Relaxed structures from a DFT study of Te on Ga's site in free-standing monolayer GaTe

They can include metastable forms and reference structures, such as a clean host or a free molecule. Learned potentials proposed many of the starting structures, and made any amorphous part.

A slab (Ga71Te73, charge -2, net moment 1 μB), relaxed in HSE06:
144
Lattice="24.5458 0 0 -12.2729 21.2573 0 0 0 21" pbc="T T F"
Te 10.053 20.008 7.511
Te -10.099 20.021 7.593
Te -0.017 2.441 7.701
Te 8.145 2.364 7.848
Te 12.25 2.368 7.826
Te 16.355 2.375 7.802
Te 10.208 5.908 7.831
Te 14.303 5.917 7.813
Te 18.402 5.914 7.806
Te -4.087 9.449 7.807
Te 0 9.427 7.842
Te 4.079 9.43 7.833
Te 8.174 9.449 7.837
Te 12.263 9.462 7.822
Te 16.355 9.465 7.819
Te -6.132 13 7.812
Te -2.048 12.99 7.831
Te 2.043 12.982 7.828
Te 6.133 12.989 7.819
Te 10.237 13.02 7.827
Te 14.309 13.02 7.823
Te -4.103 16.545 7.847
Te -0.009 16.536 7.825
Te 4.085 16.534 7.811
Te 8.192 16.538 7.845
Te -2.064 20.076 7.82
Te 2.029 20.08 7.803
Te 6.118 20.089 7.829
Te 20.477 2.382 7.89
Te 2.033 5.847 7.93
Te -2.047 5.877 7.897
Te 6.113 5.879 7.857
Te -8.197 16.556 7.921
Te 4.034 2.31 8.023
Te 12.311 16.618 7.962
Te -6.188 20.096 7.967
Ga 12.209 21.17 8.554
Ga 8.181 0.006 9.117
Ga 16.344 0.012 9.059
Ga 10.196 3.541 9.082
Ga 14.311 3.548 9.058
Ga 18.399 3.554 9.076
Ga -0.006 7.075 9.137
Ga 4.08 7.074 9.119
Ga 8.156 7.079 9.087
Ga 12.258 7.097 9.066
Ga 16.361 7.095 9.058
Ga 20.442 7.093 9.081
Ga -6.128 10.64 9.058
Ga -2.046 10.621 9.076
Ga 2.04 10.618 9.085
Ga 6.118 10.63 9.075
Ga 10.222 10.656 9.073
Ga 14.309 10.661 9.067
Ga -8.177 14.173 9.097
Ga -4.098 14.179 9.082
Ga -0.001 14.172 9.072
Ga 4.091 14.175 9.067
Ga 8.178 14.181 9.081
Ga 12.277 14.211 9.107
Ga -2.055 17.719 9.085
Ga 2.044 17.72 9.061
Ga 6.136 17.718 9.068
Ga 10.221 17.842 9.096
Ga 8.226 21.229 9.057
Ga -0.016 21.252 9.063
Ga -1.988 3.5 9.186
Ga 1.945 3.471 9.239
Ga 6.112 3.529 9.155
Ga -6.139 17.708 9.159
Ga -10.208 17.88 9.221
Ga -8.325 21.177 9.262
Te 12.502 20.66 10.997
Ga 16.357 0.006 11.507
Ga 10.201 3.542 11.536
Ga 14.316 3.547 11.511
Ga 18.413 3.552 11.523
Ga -4.091 7.107 11.527
Ga 8.158 7.082 11.541
Ga 12.261 7.097 11.518
Ga 16.363 7.093 11.511
Ga -6.122 10.636 11.511
Ga -2.044 10.625 11.531
Ga 2.042 10.626 11.539
Ga 6.123 10.642 11.528
Ga 10.224 10.659 11.527
Ga 14.31 10.662 11.52
Ga -8.149 14.169 11.542
Ga -4.09 14.175 11.537
Ga 0.005 14.174 11.523
Ga 4.095 14.18 11.521
Ga 8.177 14.192 11.53
Ga -2.044 17.716 11.539
Ga 2.051 17.721 11.514
Ga 6.143 17.721 11.52
Ga 8.256 21.22 11.53
Ga 0.006 21.251 11.516
Ga 6.097 3.519 11.602
Ga -0.007 7.073 11.588
Ga 4.073 7.094 11.567
Ga 12.282 14.228 11.554
Ga -6.142 17.703 11.61
Ga 10.222 17.889 11.562
Ga -4.058 21.246 11.56
Ga -1.901 3.481 11.663
Ga 1.86 3.453 11.713
Ga -10.208 17.966 11.703
Ga -8.333 21.122 11.761
Te 20.442 2.355 12.734
Te 16.36 9.46 12.749
Te 12.255 16.605 12.743
Te 6.123 20.097 12.729
Te 4.052 2.343 12.819
Te 8.19 2.361 12.816
Te 12.271 2.365 12.757
Te 16.352 2.37 12.762
Te -2.096 5.933 12.784
Te 2.06 5.928 12.811
Te 6.131 5.914 12.815
Te 10.225 5.914 12.773
Te 14.31 5.914 12.756
Te 18.395 5.921 12.769
Te -4.101 9.463 12.778
Te -0.004 9.466 12.797
Te 4.095 9.472 12.795
Te 8.179 9.461 12.766
Te 12.269 9.458 12.764
Te -6.115 12.962 12.787
Te -2.036 12.99 12.77
Te 2.05 12.999 12.771
Te 6.133 12.997 12.775
Te 10.227 13.011 12.783
Te 14.322 13.002 12.786
Te -8.16 16.462 12.805
Te -4.058 16.518 12.808
Te 0.014 16.535 12.768
Te 4.088 16.541 12.765
Te 8.176 16.536 12.753
Te -6.054 20.082 12.809
Te -1.999 20.073 12.797
Te 2.048 20.082 12.765
Te 10.065 20.06 13.009
Te -0.049 2.588 13.214
Te -9.769 19.816 13.489

A slab (Ga71Te73, charge +2, net moment 1 μB), relaxed in rev-vdW-DF2:
144
Lattice="24.6431 0 0 -12.3216 21.3416 0 0 0 21" pbc="T T F"
Te 2.054 5.948 7.95
Te -8.199 16.589 7.949
Te 8.198 16.589 7.949
Te -6.145 20.148 7.949
Te 4.121 2.379 7.951
Te 8.214 2.37 7.971
Te 12.322 2.366 7.969
Te 16.429 2.37 7.973
Te 20.521 2.38 7.953
Te -2.055 5.948 7.952
Te 6.159 5.929 7.971
Te 10.267 5.928 7.973
Te 14.376 5.928 7.974
Te 18.484 5.929 7.973
Te -4.105 9.49 7.955
Te 0 9.488 7.966
Te 4.104 9.491 7.954
Te 8.209 9.488 7.968
Te 12.321 9.486 7.973
Te 16.433 9.487 7.968
Te -6.155 13.041 7.953
Te -2.053 13.042 7.961
Te 2.052 13.043 7.961
Te 6.154 13.042 7.954
Te 10.266 13.043 7.971
Te 14.376 13.043 7.971
Te -4.105 16.598 7.965
Te 0 16.598 7.961
Te 4.104 16.598 7.966
Te 12.321 16.583 7.951
Te 6.144 20.147 7.952
Te -2.05 20.152 7.953
Te 2.051 20.152 7.955
Te -0.001 2.398 8.084
Te -10.247 20.144 8.083
Te 10.244 20.144 8.084
Ga -0.001 0 9.209
Ga 4.184 0.03 9.242
Ga 20.456 0.031 9.245
Ga 2.119 3.609 9.242
Ga 10.272 3.555 9.241
Ga 14.37 3.555 9.243
Ga 22.523 3.611 9.245
Ga -4.113 7.132 9.243
Ga 0 7.126 9.245
Ga 4.111 7.133 9.241
Ga 8.215 7.119 9.241
Ga 12.322 7.114 9.242
Ga 16.428 7.119 9.243
Ga -6.153 10.675 9.239
Ga -2.056 10.676 9.244
Ga 2.055 10.677 9.244
Ga 6.153 10.676 9.239
Ga 10.264 10.668 9.241
Ga 14.379 10.668 9.242
Ga -8.201 14.214 9.24
Ga -4.104 14.223 9.243
Ga 0 14.228 9.241
Ga 4.103 14.224 9.244
Ga 8.201 14.215 9.241
Ga 10.255 17.702 9.243
Ga 14.387 17.703 9.243
Ga -6.152 17.779 9.243
Ga -2.048 17.784 9.243
Ga 2.048 17.784 9.244
Ga 6.15 17.778 9.245
Ga -4.089 21.336 9.24
Ga 0 21.333 9.239
Ga 4.089 21.337 9.243
Ga 6.175 3.566 9.252
Ga 18.467 3.566 9.255
Ga 12.321 14.21 9.252
Ga 4.257 0.048 11.688
Ga 8.26 0.001 11.701
Ga 16.383 0.001 11.704
Ga 20.383 0.048 11.691
Ga 6.182 3.569 11.715
Ga 10.274 3.558 11.702
Ga 14.368 3.559 11.703
Ga 18.461 3.57 11.718
Ga 2.173 3.664 11.688
Ga 22.471 3.665 11.691
Ga 0 7.137 11.704
Ga 8.218 7.119 11.702
Ga 12.321 7.114 11.705
Ga 16.424 7.12 11.703
Ga -4.131 7.153 11.704
Ga 4.131 7.154 11.701
Ga -6.155 10.675 11.698
Ga -2.057 10.678 11.702
Ga 2.057 10.679 11.701
Ga 6.154 10.675 11.697
Ga 10.265 10.665 11.702
Ga 14.377 10.665 11.702
Ga -8.192 14.187 11.701
Ga -4.103 14.221 11.701
Ga 0 14.228 11.701
Ga 4.102 14.221 11.701
Ga 8.192 14.187 11.701
Ga 12.321 14.203 11.715
Ga 10.234 17.629 11.688
Ga 14.409 17.632 11.689
Ga -6.142 17.774 11.702
Ga -2.046 17.784 11.701
Ga 2.045 17.784 11.702
Ga 6.141 17.773 11.704
Ga 0 21.335 11.697
Te 24.639 0.002 12.047
Te 4.123 2.38 13.022
Te 8.225 2.369 12.984
Te 12.321 2.365 12.974
Te 16.417 2.369 12.986
Te 20.52 2.38 13.024
Te 0.001 2.778 13.049
Te 6.164 5.939 12.984
Te 10.267 5.928 12.972
Te 14.375 5.929 12.974
Te 18.478 5.94 12.986
Te -2.069 5.986 13.012
Te 2.07 5.984 13.01
Te -4.111 9.502 12.994
Te 0 9.497 12.984
Te 4.11 9.502 12.993
Te 8.209 9.488 12.972
Te 12.321 9.486 12.973
Te 16.434 9.489 12.974
Te -6.149 13.032 12.993
Te -2.051 13.044 12.984
Te 2.05 13.044 12.984
Te 6.148 13.032 12.993
Te 10.26 13.034 12.984
Te 14.383 13.034 12.984
Te -8.174 16.557 13.009
Te -4.098 16.594 12.982
Te -0.001 16.596 12.984
Te 4.097 16.593 12.984
Te 8.174 16.556 13.011
Te 12.322 16.581 13.022
Te -6.104 20.142 13.01
Te 6.103 20.141 13.013
Te -2.038 20.151 12.992
Te 2.038 20.151 12.994
Te -9.914 19.952 13.051
Te 9.915 19.951 13.051

A slab (Ga127Te129, charge +2, net moment 1 μB), relaxed in r2SCAN+rVV10:
256
Lattice="32.5154 0 0 -16.2577 28.1592 0 0 0 21" pbc="T T F"
Te 28.397 2.378 7.81
Te 16.246 2.348 7.937
Te 20.297 2.351 7.919
Te 24.347 2.355 7.892
Te -0.008 2.483 7.859
Te -2.052 5.932 7.859
Te 2.049 5.893 7.904
Te 14.219 5.87 7.946
Te 18.274 5.873 7.932
Te 22.33 5.881 7.911
Te 26.391 5.897 7.892
Te -4.078 9.417 7.912
Te 0.005 9.405 7.918
Te 4.075 9.391 7.946
Te 16.249 9.391 7.944
Te 20.308 9.397 7.932
Te 24.37 9.406 7.919
Te -6.102 12.921 7.93
Te -2.03 12.917 7.93
Te 2.039 12.911 7.939
Te 18.284 12.911 7.946
Te 22.347 12.916 7.938
Te -8.128 16.431 7.944
Te -4.062 16.43 7.941
Te 0.004 16.427 7.942
Te 4.069 16.424 7.947
Te -2.029 19.944 7.945
Te 2.033 19.942 7.942
Te 6.096 19.938 7.939
Te 10.162 19.935 7.946
Te 12.178 23.438 7.904
Te -0.002 23.462 7.941
Te 4.056 23.459 7.93
Te 8.115 23.452 7.918
Te 14.104 26.925 7.859
Te -2.036 26.983 7.943
Te 2.017 26.984 7.93
Te 6.064 26.982 7.912
Te 10.095 26.971 7.858
Te 4.102 2.316 7.955
Te 8.14 2.345 7.962
Te 12.192 2.347 7.952
Te 6.107 5.863 7.957
Te 10.164 5.868 7.954
Te 8.133 9.386 7.956
Te 12.191 9.388 7.952
Te 6.102 12.906 7.953
Te 10.162 12.906 7.956
Te 14.223 12.907 7.953
Te 8.132 16.422 7.953
Te 12.195 16.423 7.956
Te 16.258 16.424 7.954
Te 20.321 16.427 7.952
Te -10.154 19.947 7.957
Te -6.093 19.946 7.952
Te 14.234 19.94 7.957
Te 18.297 19.938 7.962
Te 16.303 23.449 7.955
Te -12.186 23.473 8.003
Te -8.125 23.464 7.969
Te -4.062 23.463 7.952
Te -14.191 26.966 8.03
Te -10.163 26.977 8.003
Te -6.094 26.98 7.957
Ga 32.414 0.059 8.746
Ga 28.339 0.048 9.066
Ga 2.099 3.563 9.139
Ga 26.367 3.55 9.129
Ga 30.386 3.593 9.066
Ga 14.222 24.56 9.139
Ga 8.159 0.005 9.228
Ga 12.203 0.002 9.212
Ga 16.252 0.004 9.201
Ga 20.296 0.008 9.185
Ga 24.339 0.01 9.151
Ga 6.131 3.53 9.226
Ga 10.178 3.528 9.221
Ga 14.226 3.527 9.209
Ga 18.272 3.53 9.194
Ga 22.316 3.539 9.171
Ga 8.146 7.047 9.22
Ga 12.198 7.046 9.216
Ga 16.249 7.047 9.206
Ga -0.004 7.062 9.153
Ga 4.084 7.056 9.202
Ga 20.301 7.052 9.19
Ga 24.351 7.063 9.171
Ga 28.418 7.076 9.151
Ga -2.038 10.575 9.182
Ga 2.039 10.572 9.197
Ga 6.108 10.566 9.216
Ga 10.167 10.561 9.22
Ga 14.224 10.561 9.215
Ga 18.28 10.563 9.206
Ga 22.337 10.57 9.194
Ga 26.399 10.578 9.185
Ga -4.067 14.084 9.198
Ga 0.003 14.084 9.201
Ga 4.069 14.081 9.211
Ga 8.133 14.077 9.219
Ga 12.195 14.073 9.22
Ga 16.255 14.073 9.216
Ga 20.316 14.076 9.209
Ga 24.38 14.083 9.201
Ga -10.158 17.59 9.212
Ga -6.093 17.595 9.209
Ga -2.028 17.598 9.206
Ga 2.035 17.598 9.207
Ga 6.098 17.594 9.211
Ga 10.161 17.586 9.217
Ga 14.228 17.581 9.22
Ga 18.291 17.58 9.221
Ga -8.117 21.108 9.224
Ga -4.056 21.115 9.213
Ga 0.003 21.116 9.206
Ga 4.062 21.115 9.201
Ga 8.122 21.108 9.197
Ga 12.189 21.095 9.202
Ga 16.266 21.085 9.226
Ga 20.333 21.091 9.228
Ga -6.081 24.634 9.223
Ga -2.027 24.638 9.209
Ga 2.027 24.639 9.198
Ga 6.081 24.637 9.181
Ga 10.14 24.632 9.153
Ga 4.114 0.018 9.29
Ga -10.132 24.623 9.257
Ga 18.299 24.587 9.29
Ga 28.291 0.084 11.484
Ga 30.331 3.616 11.484
Te -16.242 28.15 11.518
Ga 12.224 0.003 11.639
Ga 16.265 0.005 11.628
Ga 20.307 0.01 11.612
Ga 24.34 0.022 11.581
Ga 10.182 3.531 11.648
Ga 14.232 3.528 11.636
Ga 18.279 3.53 11.621
Ga 22.321 3.539 11.597
Ga 2.151 3.572 11.56
Ga 26.359 3.554 11.559
Ga 4.088 7.048 11.631
Ga 8.145 7.047 11.647
Ga 12.2 7.047 11.643
Ga 16.253 7.046 11.632
Ga 20.305 7.05 11.617
Ga -0.007 7.058 11.578
Ga 24.353 7.059 11.597
Ga 28.409 7.069 11.581
Ga -2.039 10.566 11.608
Ga 2.036 10.565 11.623
Ga 6.105 10.561 11.644
Ga 10.167 10.562 11.647
Ga 14.225 10.56 11.642
Ga 18.282 10.561 11.633
Ga 22.34 10.564 11.621
Ga 26.402 10.568 11.612
Ga -4.064 14.076 11.625
Ga 0.003 14.079 11.628
Ga 4.068 14.079 11.638
Ga 8.132 14.078 11.646
Ga 12.195 14.074 11.647
Ga 16.255 14.07 11.643
Ga 20.318 14.071 11.636
Ga 24.386 14.071 11.628
Ga -6.088 17.587 11.636
Ga -2.025 17.594 11.633
Ga 2.037 17.597 11.634
Ga 6.099 17.597 11.638
Ga 10.164 17.591 11.644
Ga 14.228 17.582 11.647
Ga 18.291 17.576 11.648
Ga 22.367 17.571 11.639
Ga -4.049 21.111 11.64
Ga 0.008 21.116 11.633
Ga 4.066 21.117 11.628
Ga 8.126 21.113 11.623
Ga 12.198 21.095 11.631
Ga 14.24 24.51 11.56
Ga -2.017 24.638 11.636
Ga 2.036 24.641 11.624
Ga 6.088 24.642 11.608
Ga 10.142 24.636 11.578
Ga 8.203 0.008 11.653
Ga 6.131 3.525 11.656
Ga -8.107 21.098 11.65
Ga 16.271 21.088 11.656
Ga 20.352 21.051 11.654
Ga -14.152 24.568 11.72
Ga -10.113 24.612 11.681
Ga -6.067 24.632 11.65
Ga -12.095 28.132 11.72
Te 24.372 2.359 12.845
Te 28.417 2.366 12.82
Te -0.064 2.497 12.753
Te -2.045 5.874 12.841
Te 26.401 5.873 12.845
Te 10.148 26.994 12.841
Te 14.062 26.966 12.752
Te 4.064 2.349 12.923
Te 8.148 2.348 12.92
Te 12.205 2.347 12.904
Te 16.262 2.349 12.893
Te 20.318 2.352 12.876
Te 2.003 5.859 12.874
Te 6.098 5.867 12.908
Te 10.168 5.871 12.912
Te 14.228 5.869 12.902
Te 18.288 5.87 12.888
Te 22.345 5.872 12.871
Te -4.07 9.384 12.868
Te -0.007 9.374 12.868
Te 4.056 9.379 12.897
Te 8.13 9.387 12.91
Te 12.195 9.388 12.909
Te 16.257 9.387 12.901
Te 20.318 9.387 12.888
Te 24.379 9.387 12.876
Te -6.094 12.898 12.887
Te -2.031 12.896 12.884
Te 2.031 12.899 12.894
Te 6.095 12.904 12.906
Te 10.161 12.906 12.91
Te 14.225 12.904 12.909
Te 18.289 12.903 12.902
Te 22.355 12.902 12.893
Te -8.117 16.409 12.9
Te -4.055 16.415 12.895
Te 0.006 16.419 12.895
Te 4.067 16.425 12.9
Te 8.13 16.429 12.906
Te 12.194 16.426 12.91
Te 16.257 16.419 12.912
Te 20.328 16.417 12.904
Te -10.133 19.912 12.917
Te -6.078 19.93 12.906
Te -2.019 19.939 12.899
Te 2.041 19.945 12.895
Te 14.226 19.945 12.908
Te 18.298 19.929 12.92
Te 6.102 19.951 12.894
Te 10.163 19.957 12.897
Te -12.128 23.391 12.947
Te -8.089 23.443 12.927
Te -4.041 23.458 12.906
Te 0.014 23.464 12.895
Te 4.074 23.47 12.884
Te 8.137 23.478 12.867
Te 12.185 23.495 12.874
Te 16.256 23.466 12.923
Te -10.064 26.967 12.947
Te -6.053 26.979 12.917
Te -2.012 26.984 12.9
Te 2.04 26.988 12.887
Te 6.095 26.992 12.868
Te -13.844 26.766 13.19

A slab (Ga71Te73, charge +1), relaxed in rev-vdW-DF2:
144
Lattice="24.6431 0 0 -12.3216 21.3416 0 0 0 21" pbc="T T F"
Te -2.066 6.017 7.95
Te -8.157 16.532 7.934
Te 8.158 16.533 7.934
Te 4.11 2.377 7.97
Te 8.215 2.366 7.994
Te 12.322 2.368 7.987
Te 16.429 2.365 7.994
Te 20.533 2.377 7.97
Te 6.162 5.932 7.999
Te 10.268 5.92 7.988
Te 14.375 5.92 7.988
Te 18.481 5.932 7.999
Te 2.066 6.016 7.95
Te -4.114 9.507 7.982
Te 0 9.517 8
Te 4.114 9.507 7.982
Te 8.215 9.478 7.985
Te 12.322 9.472 7.988
Te 16.428 9.478 7.985
Te -6.15 13.023 7.986
Te 6.15 13.023 7.986
Te 10.263 13.023 7.995
Te 14.38 13.023 7.995
Te -2.052 13.056 7.988
Te 2.053 13.056 7.987
Te -4.102 16.602 8.001
Te 0 16.603 7.983
Te 4.102 16.602 8.001
Te 12.322 16.571 7.988
Te -6.159 20.145 7.973
Te 6.16 20.145 7.973
Te -2.053 20.156 7.99
Te 2.054 20.156 7.99
Te 0 2.431 8.197
Te -10.31 20.127 8.206
Te 10.316 20.129 8.21
Ga 4.15 0.004 9.279
Ga 12.322 0.002 9.271
Ga 20.494 0.004 9.28
Ga 6.173 3.559 9.269
Ga 10.273 3.554 9.271
Ga 14.37 3.554 9.271
Ga 18.47 3.559 9.269
Ga 2.192 3.718 9.267
Ga 22.45 3.719 9.267
Ga 8.227 7.115 9.272
Ga 12.322 7.105 9.271
Ga 16.416 7.115 9.272
Ga -4.132 7.158 9.27
Ga 0 7.155 9.27
Ga 4.132 7.158 9.27
Ga -2.066 10.695 9.272
Ga 2.067 10.695 9.272
Ga 6.171 10.666 9.272
Ga 10.27 10.653 9.271
Ga 14.373 10.653 9.271
Ga 18.472 10.666 9.272
Ga -4.11 14.226 9.271
Ga 0 14.239 9.271
Ga 4.11 14.226 9.271
Ga 8.198 14.194 9.269
Ga 12.321 14.2 9.271
Ga 16.445 14.193 9.269
Ga 10.183 17.631 9.263
Ga 14.46 17.63 9.263
Ga -6.166 17.773 9.268
Ga -2.044 17.787 9.272
Ga 2.045 17.787 9.272
Ga 6.166 17.773 9.268
Ga -4.108 21.333 9.27
Ga 4.109 21.332 9.27
Ga -0.004 1.338 10.503
Te 12.327 20.088 10.495
Ga 4.149 0.004 11.725
Ga 12.322 0.002 11.728
Ga 20.495 0.003 11.725
Ga 6.173 3.559 11.732
Ga 10.273 3.554 11.728
Ga 14.37 3.554 11.728
Ga 18.47 3.559 11.732
Ga 2.192 3.718 11.738
Ga 22.45 3.719 11.738
Ga 8.227 7.115 11.728
Ga 12.322 7.105 11.729
Ga 16.416 7.115 11.728
Ga -4.132 7.158 11.731
Ga 0 7.156 11.731
Ga 4.132 7.158 11.731
Ga -2.066 10.695 11.728
Ga 2.067 10.695 11.728
Ga 6.172 10.666 11.728
Ga 10.27 10.653 11.728
Ga 14.373 10.653 11.728
Ga 18.471 10.666 11.728
Ga -4.11 14.226 11.728
Ga 0 14.239 11.728
Ga 4.11 14.226 11.728
Ga 8.198 14.194 11.73
Ga 12.321 14.201 11.729
Ga 16.445 14.194 11.73
Ga 10.184 17.634 11.739
Ga 14.459 17.633 11.739
Ga -6.166 17.773 11.732
Ga -2.044 17.787 11.727
Ga 2.045 17.787 11.727
Ga 6.166 17.773 11.732
Ga -4.108 21.332 11.73
Ga 4.109 21.332 11.73
Te 0 2.431 12.807
Te -10.312 20.129 12.794
Te 10.317 20.13 12.791
Te 4.111 2.377 13.032
Te 8.215 2.366 13.006
Te 12.322 2.368 13.013
Te 16.428 2.365 13.006
Te 20.532 2.377 13.032
Te 6.162 5.932 13.002
Te 10.269 5.92 13.011
Te 14.375 5.92 13.011
Te 18.481 5.932 13.002
Te -4.114 9.507 13.018
Te 0 9.517 13
Te 4.114 9.507 13.018
Te 8.216 9.478 13.015
Te 12.321 9.472 13.012
Te 16.427 9.478 13.015
Te -6.15 13.023 13.014
Te 6.15 13.023 13.014
Te 10.263 13.023 13.005
Te 14.38 13.023 13.005
Te -2.052 13.056 13.012
Te 2.053 13.056 13.012
Te -4.102 16.602 12.999
Te 0 16.603 13.016
Te 4.102 16.602 12.999
Te 12.322 16.571 13.013
Te -6.158 20.144 13.028
Te 6.159 20.144 13.028
Te -2.053 20.156 13.009
Te 2.053 20.156 13.009
Te -2.066 6.019 13.053
Te 2.066 6.018 13.052
Te -8.157 16.532 13.066
Te 8.158 16.533 13.066
